Relaxed structures from a DFT study of interstitial Ta at the Frank partial of interstitial type in Si (Fd-3m)

They can include metastable forms and reference structures, such as a clean host or a free molecule. Learned potentials proposed many of the starting structures, and made any amorphous part.

The defect in the dipole's cell (Si624Ta, charge -1), relaxed in r2SCAN:
625
Lattice="20.0514 -20.3168 -0.0005 20.2121 20.3168 -0.0013 0 0 15.3992" pbc="T T T"
Si 25.358 -12.418 0.016
Si 25.37 -10.08 0.05
Si 18.643 -9.774 0.016
Si 14.144 -9.119 0.003
Si 20.887 -9.044 0.034
Si 14.148 -6.739 0.041
Si 25.592 6.797 0.025
Si 18.809 9.015 0.035
Si 21.059 9.764 0.013
Si 14.33 12.401 0.026
Si 27.655 -9.56 0.09
Si 27.645 -7.188 0.1
Si 20.897 -6.702 0.07
Si 29.922 -6.657 0.083
Si 23.166 -6.044 0.086
Si 16.38 -5.886 0.063
Si 29.946 -4.297 0.085
Si 23.191 -3.688 0.118
Si 16.389 -3.511 0.111
Si 25.455 -3.012 0.14
Si 11.802 -2.802 0.118
Si 18.665 -2.742 0.117
Si 21.063 2.735 0.113
Si 28.135 3.031 0.115
Si 23.35 3.511 0.105
Si 16.469 3.599 0.13
Si 23.362 5.898 0.058
Si 16.512 5.975 0.092
Si 9.787 6.545 0.126
Si 18.793 6.662 0.07
Si 12.054 7.123 0.111
Si 12.048 9.5 0.091
Si 14.327 10.053 0.056
Si 25.272 -0.64 0.214
Si 18.713 -0.37 0.178
Si 20.986 0.362 0.172
Si 14.18 2.888 0.161
Si 9.765 4.152 0.173
Si 14.18 0.47 0.273
Si 11.917 -0.294 0.424
Si 27.47 -0.126 0.452
Si 8.286 -1.336 1.474
Si 31.356 1.505 1.508
Si 5.998 -1.136 1.602
Si 5.943 1.124 1.66
Si 33.615 1.148 1.743
Si 3.831 1.948 1.749
Si 22.061 18.346 1.742
Si 19.729 -19.151 1.768
Si 6.381 -4.758 1.843
Si 8.501 -3.627 1.843
Si 35.738 -1.928 1.785
Si 33.598 -1.115 1.756
Si 37.796 1.981 1.757
Si 31.229 3.831 1.799
Si 33.366 4.863 1.847
Si 22.12 16.004 1.84
Si 19.911 19.154 1.768
Si 24.118 -16.072 1.875
Si 17.56 -15.994 1.85
Si 19.755 -15.213 1.865
Si 26.446 -13.268 1.942
Si 13.117 -13.134 1.874
Si 19.754 -12.884 1.902
Si 15.296 -12.198 1.894
Si 21.987 -12.168 1.921
Si 15.289 -9.844 1.928
Si 10.822 -9.529 1.892
Si 17.514 -9.011 1.947
Si 10.861 -7.162 1.888
Si 33.307 -4.717 1.914
Si 35.601 -4.24 1.881
Si 6.364 4.726 1.9
Si 26.77 6.081 1.943
Si 28.877 7.289 1.879
Si 22.211 9.023 1.94
Si 28.895 9.649 1.886
Si 24.438 9.889 1.918
Si 17.703 12.152 1.921
Si 24.436 12.247 1.886
Si 19.938 12.88 1.898
Si 26.615 13.236 1.865
Si 19.925 15.213 1.861
Si 28.745 -10.466 2.022
Si 22.002 -9.838 1.958
Si 24.276 -9.227 1.979
Si 31.001 -7.536 2.023
Si 24.286 -6.875 2.008
Si 17.523 -6.652 1.985
Si 26.564 -6.275 2.029
Si 12.986 -6.009 1.97
Si 19.781 -5.894 2
Si 12.972 -3.58 2.034
Si 19.811 -3.53 2.039
Si 15.235 -2.731 2.045
Si 24.527 2.711 2.016
Si 19.909 3.519 2.035
Si 26.764 3.658 1.983
Si 19.939 5.885 1.997
Si 13.121 6.194 2.04
Si 22.205 6.659 1.975
Si 15.401 6.82 2.015
Si 8.701 7.475 2.036
Si 15.417 9.185 1.982
Si 17.692 9.814 1.957
Si 10.964 10.41 2.02
Si 13.241 13.264 1.951
Si 26.61 -3.883 2.052
Si 28.944 -3.443 2.065
Si 22.095 -2.821 2.05
Si 22.107 -0.436 2.111
Si 17.578 0.418 2.113
Ta 28.87 1.37 2.106
Si 17.616 2.795 2.057
Si 10.8 3.148 2.133
Si 13.082 3.789 2.077
Si 28.558 -1.176 2.204
Si 15.311 -0.339 2.171
Si 24.365 0.302 2.157
Si 10.875 0.714 2.425
Si 8.819 -0.069 3.336
Si 5.016 -1.923 3.549
Si 30.727 0.312 3.559
Si 7.143 1.592 3.58
Si 34.654 1.974 3.639
Si 20.743 -18.349 3.698
Si 32.334 -1.5 3.667
Si 2.857 -1.162 3.657
Si 36.799 -1.139 3.686
Si 2.829 1.149 3.675
Si 36.799 1.177 3.675
Si 18.889 18.354 3.695
Si 20.83 -16.009 3.786
Si 23.048 -15.277 3.804
Si 16.482 -15.216 3.785
Si 23.08 -12.965 3.843
Si 16.444 -12.894 3.819
Si 18.654 -12.102 3.833
Si 11.987 -10.154 3.821
Si 7.577 -7.677 3.799
Si 9.712 -6.518 3.805
Si 5.174 -4.211 3.759
Si 9.728 -4.133 3.791
Si 32.223 -3.839 3.836
Si 7.449 3.873 3.822
Si 34.522 4.269 3.775
Si 30.052 4.396 3.76
Si 30.067 6.731 3.804
Si 32.186 7.823 3.806
Si 25.601 9.184 3.845
Si 27.749 10.28 3.817
Si 21.053 12.107 3.825
Si 23.265 12.919 3.807
Si 16.61 12.958 3.843
Si 23.22 15.241 3.769
Si 16.629 15.275 3.805
Si 18.846 16.01 3.781
Si 25.36 -12.416 3.869
Si 25.373 -10.077 3.903
Si 18.652 -9.764 3.87
Si 27.659 -9.555 3.946
Si 14.143 -9.121 3.857
Si 20.897 -9.03 3.887
Si 14.147 -6.74 3.893
Si 20.915 -6.684 3.921
Si 23.189 -6.016 3.935
Si 16.38 -5.886 3.915
Si 28.068 3.062 3.891
Si 23.362 3.508 3.93
Si 23.367 5.895 3.896
Si 16.512 5.975 3.942
Si 18.793 6.662 3.918
Si 25.6 6.786 3.872
Si 18.81 9.015 3.883
Si 12.048 9.501 3.945
Si 21.059 9.764 3.861
Si 14.327 10.051 3.905
Si 14.331 12.398 3.871
Si 27.649 -7.181 3.955
Si 29.925 -6.638 3.979
Si 29.944 -4.269 4.033
Si 23.233 -3.651 3.966
Si 16.39 -3.511 3.963
Si 25.512 -2.963 3.982
Si 11.801 -2.803 3.969
Si 18.666 -2.741 3.969
Si 18.713 -0.37 4.033
Si 20.986 0.362 4.026
Si 21.071 2.735 3.958
Si 14.18 2.889 4.011
Si 16.469 3.599 3.98
Si 9.764 4.152 4.024
Si 9.786 6.546 3.977
Si 12.053 7.124 3.962
Si 25.545 -0.572 4.056
Si 27.856 -0.058 4.097
Si 14.179 0.47 4.124
Si 11.916 -0.294 4.275
Si 8.283 -1.335 5.325
Si 31.511 1.495 5.435
Si 5.994 -1.135 5.453
Si 33.669 -1.09 5.54
Si 5.94 1.125 5.511
Si 19.732 -19.15 5.622
Si 35.783 -1.936 5.605
Si 33.755 1.175 5.573
Si 3.828 1.948 5.602
Si 37.801 1.982 5.616
Si 22.059 18.347 5.592
Si 19.909 19.155 5.616
Si 24.119 -16.072 5.726
Si 17.567 -15.991 5.704
Si 19.762 -15.207 5.717
Si 13.11 -13.153 5.732
Si 15.29 -12.203 5.75
Si 10.817 -9.541 5.745
Si 10.859 -7.17 5.741
Si 6.379 -4.755 5.694
Si 35.613 -4.243 5.729
Si 8.499 -3.626 5.692
Si 31.207 3.77 5.691
Si 33.331 4.844 5.706
Si 28.856 7.259 5.736
Si 28.893 9.629 5.744
Si 24.435 12.247 5.735
Si 19.938 12.879 5.747
Si 26.612 13.238 5.717
Si 19.926 15.212 5.709
Si 22.12 16.005 5.689
Si 26.448 -13.268 5.793
Si 19.762 -12.876 5.754
Si 21.996 -12.156 5.772
Si 15.288 -9.849 5.78
Si 22.015 -9.822 5.808
Si 24.291 -9.203 5.83
Si 17.515 -9.01 5.799
Si 17.527 -6.65 5.836
Si 12.982 -6.015 5.822
Si 19.788 -5.887 5.85
Si 33.317 -4.719 5.753
Si 24.528 2.716 5.849
Si 26.795 3.588 5.837
Si 6.364 4.726 5.751
Si 19.941 5.885 5.844
Si 26.759 6.038 5.795
Si 22.208 6.655 5.818
Si 22.211 9.021 5.787
Si 15.418 9.185 5.831
Si 17.693 9.814 5.806
Si 24.437 9.888 5.767
Si 17.703 12.152 5.769
Si 13.245 13.263 5.794
Si 28.747 -10.465 5.875
Si 31.007 -7.541 5.89
Si 24.31 -6.842 5.858
Si 26.592 -6.231 5.881
Si 26.623 -3.826 5.907
Si 12.97 -3.583 5.885
Si 19.823 -3.523 5.887
Si 22.112 -2.806 5.893
Si 15.232 -2.733 5.895
Si 22.157 -0.427 5.939
Si 17.618 2.794 5.905
Si 19.913 3.52 5.879
Si 13.082 3.789 5.927
Si 13.122 6.193 5.89
Si 15.402 6.82 5.864
Si 8.702 7.476 5.888
Si 10.967 10.406 5.879
Si 28.908 -3.209 5.967
Si 15.309 -0.341 6.021
Si 24.441 0.313 5.956
Si 17.576 0.418 5.963
Si 10.8 3.148 5.983
Si 28.854 -0.786 6.199
Si 10.871 0.714 6.275
Si 8.815 -0.068 7.186
Si 30.85 0.116 7.194
Si 5.01 -1.92 7.401
Si 7.14 1.592 7.431
Si 32.509 -1.56 7.483
Si 2.85 -1.161 7.51
Si 36.799 -1.141 7.534
Si 2.826 1.15 7.528
Si 34.695 1.967 7.508
Si 18.889 18.353 7.545
Si 20.74 -18.349 7.556
Si 20.834 -16.007 7.637
Si 16.479 -15.214 7.633
Si 5.171 -4.207 7.608
Si 9.724 -4.135 7.641
Si 36.829 1.174 7.552
Si 29.976 4.213 7.639
Si 34.521 4.26 7.622
Si 27.785 12.637 7.647
Si 23.218 15.242 7.619
Si 18.85 16.009 7.632
Si 23.051 -15.274 7.654
Si 23.085 -12.961 7.693
Si 16.448 -12.892 7.67
Si 25.365 -12.409 7.718
Si 18.659 -12.095 7.683
Si 11.962 -10.204 7.671
Si 18.66 -9.756 7.719
Si 14.125 -9.148 7.707
Si 20.908 -9.015 7.736
Si 14.139 -6.759 7.743
Si 9.708 -6.52 7.655
Si 32.238 -3.861 7.676
Si 7.45 3.872 7.672
Si 23.361 5.896 7.746
Si 29.996 6.599 7.656
Si 25.595 6.78 7.719
Si 32.134 7.752 7.655
Si 18.81 9.014 7.733
Si 25.597 9.179 7.693
Si 21.06 9.762 7.71
Si 27.746 10.276 7.667
Si 21.053 12.105 7.675
Si 14.333 12.399 7.719
Si 23.263 12.919 7.656
Si 16.612 12.957 7.693
Si 16.634 15.273 7.656
Si 25.379 -10.067 7.752
Si 27.664 -9.542 7.794
Si 27.658 -7.162 7.805
Si 20.93 -6.664 7.771
Si 29.925 -6.591 7.821
Si 23.21 -5.983 7.786
Si 16.375 -5.895 7.764
Si 23.253 -3.607 7.819
Si 16.389 -3.516 7.811
Si 25.54 -2.905 7.839
Si 11.799 -2.805 7.819
Si 18.669 -2.742 7.815
Si 21.075 2.739 7.803
Si 27.934 2.813 7.791
Si 23.366 3.51 7.779
Si 16.472 3.599 7.829
Si 16.513 5.975 7.791
Si 9.787 6.544 7.827
Si 18.795 6.661 7.767
Si 12.055 7.12 7.814
Si 12.05 9.497 7.798
Si 14.329 10.052 7.754
Si 29.934 -4.199 7.861
Si 25.544 -0.48 7.933
Si 18.727 -0.37 7.872
Si 21.011 0.364 7.858
Si 14.181 2.887 7.859
Si 9.764 4.151 7.873
Si 14.175 0.469 7.971
Si 11.913 -0.295 8.123
Si 27.817 0.272 8.056
Si 8.28 -1.334 9.173
Si 31.359 1.365 9.215
Si 5.991 -1.135 9.304
Si 33.705 -1.099 9.418
Si 5.937 1.125 9.363
Si 33.649 1.165 9.373
Si 22.053 18.346 9.446
Si 19.739 -19.152 9.487
Si 6.375 -4.752 9.542
Si 8.496 -3.625 9.541
Si 35.812 -1.939 9.471
Si 3.825 1.948 9.455
Si 37.811 1.98 9.489
Si 31.198 3.673 9.536
Si 22.12 16.005 9.54
Si 19.9 19.153 9.473
Si 24.12 -16.072 9.576
Si 17.567 -15.992 9.551
Si 19.762 -15.206 9.564
Si 26.449 -13.267 9.642
Si 13.09 -13.184 9.575
Si 19.766 -12.875 9.602
Si 15.274 -12.219 9.594
Si 21.999 -12.153 9.62
Si 15.281 -9.862 9.627
Si 10.813 -9.551 9.593
Si 17.51 -9.015 9.646
Si 10.858 -7.175 9.588
Si 33.318 -4.727 9.604
Si 35.613 -4.244 9.579
Si 6.365 4.726 9.6
Si 33.315 4.806 9.552
Si 28.847 7.241 9.588
Si 22.21 9.02 9.638
Si 28.891 9.618 9.59
Si 24.435 9.886 9.616
Si 17.704 12.151 9.62
Si 24.432 12.246 9.584
Si 19.939 12.879 9.598
Si 26.608 13.243 9.563
Si 13.249 13.259 9.645
Si 19.928 15.212 9.561
Si 28.748 -10.463 9.721
Si 22.018 -9.818 9.657
Si 24.294 -9.197 9.678
Si 31.005 -7.524 9.727
Si 24.313 -6.834 9.708
Si 17.525 -6.655 9.684
Si 26.593 -6.22 9.731
Si 12.98 -6.019 9.669
Si 19.787 -5.887 9.698
Si 12.969 -3.586 9.732
Si 19.819 -3.523 9.736
Si 22.108 -2.799 9.746
Si 15.231 -2.735 9.742
Si 24.499 2.733 9.728
Si 19.92 3.519 9.731
Si 26.758 3.596 9.712
Si 19.941 5.885 9.694
Si 26.742 6.043 9.655
Si 13.125 6.187 9.739
Si 22.208 6.654 9.673
Si 15.403 6.82 9.713
Si 8.703 7.477 9.735
Si 15.42 9.185 9.68
Si 17.695 9.813 9.656
Si 10.965 10.417 9.721
Si 26.626 -3.811 9.76
Si 28.904 -3.17 9.813
Si 22.138 -0.422 9.795
Si 24.409 0.334 9.835
Si 17.575 0.418 9.801
Si 17.622 2.794 9.754
Si 10.801 3.146 9.832
Si 13.083 3.785 9.775
Si 15.308 -0.341 9.864
Si 28.811 -0.724 10.103
Si 10.874 0.713 10.124
Si 8.819 -0.069 11.034
Si 30.821 0.103 11.092
Si 5.008 -1.921 11.252
Si 32.492 -1.567 11.334
Si 7.145 1.592 11.279
Si 34.603 1.946 11.335
Si 20.741 -18.35 11.417
Si 2.848 -1.163 11.363
Si 36.793 -1.141 11.408
Si 2.827 1.149 11.386
Si 36.762 1.173 11.389
Si 18.885 18.355 11.409
Si 20.833 -16.009 11.485
Si 23.05 -15.275 11.502
Si 16.475 -15.223 11.477
Si 23.084 -12.963 11.542
Si 16.442 -12.9 11.512
Si 18.654 -12.1 11.528
Si 11.961 -10.208 11.518
Si 7.571 -7.674 11.491
Si 9.708 -6.518 11.5
Si 5.171 -4.208 11.46
Si 9.725 -4.133 11.487
Si 32.234 -3.868 11.526
Si 7.45 3.872 11.521
Si 29.98 4.192 11.48
Si 34.517 4.247 11.467
Si 30 6.587 11.501
Si 32.133 7.747 11.499
Si 25.595 9.182 11.545
Si 27.741 10.284 11.506
Si 21.052 12.106 11.526
Si 23.263 12.92 11.506
Si 16.612 12.957 11.544
Si 23.218 15.242 11.47
Si 16.633 15.273 11.506
Si 18.848 16.01 11.483
Si 25.364 -12.411 11.566
Si 25.377 -10.07 11.599
Si 18.656 -9.76 11.566
Si 27.662 -9.546 11.64
Si 14.123 -9.151 11.553
Si 20.904 -9.019 11.584
Si 14.137 -6.761 11.59
Si 20.925 -6.669 11.619
Si 23.203 -5.989 11.636
Si 16.372 -5.897 11.611
Si 23.358 5.899 11.607
Si 16.513 5.975 11.641
Si 18.795 6.661 11.619
Si 25.591 6.784 11.583
Si 18.81 9.014 11.584
Si 12.052 9.492 11.636
Si 21.059 9.762 11.562
Si 14.329 10.05 11.604
Si 14.335 12.397 11.571
Si 27.654 -7.167 11.651
Si 29.92 -6.591 11.659
Si 29.926 -4.197 11.7
Si 23.242 -3.613 11.67
Si 16.384 -3.519 11.659
Si 25.528 -2.909 11.694
Si 11.801 -2.804 11.667
Si 18.661 -2.745 11.663
Si 18.703 -0.372 11.716
Si 20.972 0.365 11.703
Si 21.069 2.739 11.666
Si 27.917 2.822 11.66
Si 14.182 2.887 11.709
Si 23.362 3.514 11.662
Si 16.471 3.598 11.677
Si 9.765 4.151 11.722
Si 9.787 6.543 11.674
Si 12.055 7.117 11.657
Si 25.507 -0.484 11.798
Si 14.181 0.469 11.82
Si 11.917 -0.294 11.972
Si 27.764 0.288 11.962
Si 8.285 -1.335 13.022
Si 31.304 1.385 13.119
Si 5.996 -1.135 13.151
Si 5.948 1.125 13.212
Si 33.597 1.166 13.242
Si 19.704 -19.152 13.332
Si 35.767 -1.932 13.334
Si 33.646 -1.097 13.295
Si 3.837 1.948 13.303
Si 37.763 1.976 13.329
Si 22.052 18.347 13.3
Si 19.898 19.154 13.331
Si 24.119 -16.072 13.425
Si 17.563 -15.997 13.397
Si 19.758 -15.212 13.412
Si 13.102 -13.172 13.417
Si 19.757 -12.881 13.45
Si 15.282 -12.214 13.437
Si 10.815 -9.54 13.438
Si 10.858 -7.168 13.433
Si 6.379 -4.754 13.392
Si 35.611 -4.243 13.427
Si 8.5 -3.626 13.391
Si 31.202 3.716 13.391
Si 6.364 4.725 13.449
Si 33.325 4.817 13.393
Si 28.849 7.268 13.424
Si 28.888 9.635 13.425
Si 24.433 12.249 13.433
Si 19.938 12.88 13.449
Si 26.612 13.24 13.413
Si 19.924 15.213 13.413
Si 22.118 16.005 13.391
Si 26.447 -13.269 13.491
Si 21.992 -12.161 13.468
Si 15.283 -9.858 13.474
Si 22.01 -9.828 13.505
Si 24.286 -9.21 13.525
Si 17.509 -9.017 13.493
Si 17.52 -6.657 13.531
Si 12.983 -6.014 13.518
Si 19.779 -5.895 13.546
Si 33.32 -4.728 13.453
Si 19.939 5.885 13.548
Si 26.751 6.043 13.512
Si 22.205 6.657 13.529
Si 22.21 9.023 13.49
Si 15.418 9.186 13.532
Si 17.693 9.814 13.507
Si 24.434 9.891 13.466
Si 17.703 12.152 13.472
Si 13.246 13.256 13.496
Si 28.746 -10.468 13.568
Si 31.008 -7.552 13.554
Si 24.3 -6.851 13.557
Si 26.582 -6.242 13.578
Si 26.608 -3.839 13.607
Si 12.97 -3.583 13.581
Si 19.807 -3.531 13.584
Si 28.892 -3.2 13.646
Si 22.09 -2.815 13.597
Si 15.233 -2.733 13.593
Si 22.083 -0.433 13.63
Si 24.522 2.721 13.602
Si 17.615 2.794 13.606
Si 19.908 3.519 13.585
Si 26.8 3.601 13.605
Si 13.083 3.788 13.625
Si 13.123 6.192 13.589
Si 15.402 6.82 13.564
Si 8.701 7.474 13.583
Si 10.967 10.398 13.558
Si 15.31 -0.341 13.718
Si 24.327 0.318 13.671
Si 17.576 0.418 13.658
Si 10.801 3.147 13.681
Si 28.703 -0.777 13.993
Si 10.876 0.713 13.973
Si 8.822 -0.071 14.885
Si 30.696 0.12 14.987
Si 5.017 -1.923 15.099
Si 7.149 1.591 15.131
Si 20.742 -18.35 15.247
Si 32.403 -1.549 15.21
Si 2.859 -1.163 15.208
Si 2.829 1.149 15.224
Si 36.739 1.175 15.248
Si 34.57 1.947 15.203
Si 20.829 -16.01 15.334
Si 16.476 -15.226 15.324
Si 7.577 -7.675 15.342
Si 5.174 -4.21 15.309
Si 9.728 -4.132 15.338
Si 36.771 -1.141 15.261
Si 34.519 4.251 15.312
Si 30.039 4.435 15.303
Si 30.07 6.754 15.334
Si 32.191 7.83 15.343
Si 23.22 15.241 15.319
Si 18.843 16.011 15.334
Si 18.869 18.357 15.26
Si 23.047 -15.278 15.352
Si 23.078 -12.967 15.391
Si 16.436 -12.903 15.361
Si 18.646 -12.111 15.378
Si 11.99 -10.15 15.365
Si 9.712 -6.517 15.35
Si 32.231 -3.87 15.374
Si 7.45 3.873 15.371
Si 25.598 9.192 15.392
Si 27.748 10.282 15.357
Si 21.053 12.107 15.376
Si 23.265 12.919 15.357
Si 16.609 12.96 15.395
Si 16.627 15.277 15.358
